Relaxed crystal structures

Ti6Sn5 (P63/mmc), relaxed in r2SCAN:
{"group": "P6_3/mmc", "cell": {"a": 9.265, "c": 5.7}, "sites": [["Ti", "6h", 0.1561, 0.3122, 0.25], ["Ti", "6g", 0.5, 0, 0], ["Sn", "6h", 0.7954, 0.5908, 0.25], ["Sn", "2a", 0, 0, 0], ["Sn", "2c", "1/3", "2/3", 0.25]]}

TiNi8 (I4/mmm), relaxed in r2SCAN:
{"group": "I4/mmm", "cell": {"a": 7.472, "c": 3.517}, "sites": [["Ti", "2a", 0, 0, 0], ["Ni", "8h", 0.3315, 0.3315, 0], ["Ni", "8i", 0.3355, 0, 0]]}

Ni9Sn (Cmmm), relaxed in r2SCAN:
{"group": "Cmmm", "cell": {"a": 3.583, "b": 17.709, "c": 3.581}, "sites": [["Sn", "2a", 0, 0, 0], ["Ni", "2c", 0.5, 0, 0.5], ["Ni", "4i", 0, 0.3915, 0], ["Ni", "4j", 0, 0.1081, 0.5], ["Ni", "4i", 0, 0.2037, 0], ["Ni", "4j", 0, 0.2976, 0.5]]}

Ni9Sn (P4/mmm), relaxed in r2SCAN:
{"group": "P4/mmm", "cell": {"a": 3.584, "c": 17.672}, "sites": [["Ni", "2f", 0, 0.5, 0], ["Sn", "2g", 0, 0, 0.1078], ["Ni", "2h", 0.5, 0.5, 0.1069], ["Ni", "4i", 0, 0.5, 0.216], ["Ni", "2g", 0, 0, 0.3112], ["Ni", "2h", 0.5, 0.5, 0.3098], ["Ni", "4i", 0, 0.5, 0.4049], ["Ni", "1b", 0, 0, 0.5], ["Ni", "1d", 0.5, 0.5, 0.5]]}

Ni9Sn (Cmmm), relaxed in r2SCAN:
{"group": "Cmmm", "cell": {"a": 3.58, "b": 53.086, "c": 3.582}, "sites": [["Sn", "2a", 0, 0, 0], ["Ni", "2c", 0.5, 0, 0.5], ["Ni", "4i", 0, 0.4641, 0], ["Ni", "4j", 0, 0.0358, 0.5], ["Sn", "4i", 0, 0.0717, 0], ["Ni", "4j", 0, 0.4286, 0.5], ["Ni", "4i", 0, 0.3922, 0], ["Ni", "4j", 0, 0.1078, 0.5], ["Ni", "4i", 0, 0.1396, 0], ["Ni", "4j", 0, 0.3609, 0.5], ["Ni", "4i", 0, 0.3292, 0], ["Ni", "4j", 0, 0.1708, 0.5], ["Ni", "4i", 0, 0.2025, 0], ["Ni", "4j", 0, 0.2974, 0.5], ["Ni", "4i", 0, 0.2658, 0], ["Ni", "4j", 0, 0.2342, 0.5]]}

Ni9Sn (P-3m1), relaxed in r2SCAN:
{"group": "P-3m1", "cell": {"a": 5.047, "c": 10.33}, "sites": [["Sn", "2d", "1/3", "2/3", 0.0981], ["Ni", "6i", 0.8365, 0.1635, 0.1113], ["Ni", "2d", "1/3", "2/3", 0.6932], ["Ni", "6i", 0.835, 0.165, 0.6895], ["Ni", "1b", 0, 0, 0.5], ["Ni", "3f", 0.5, 0, 0.5]]}
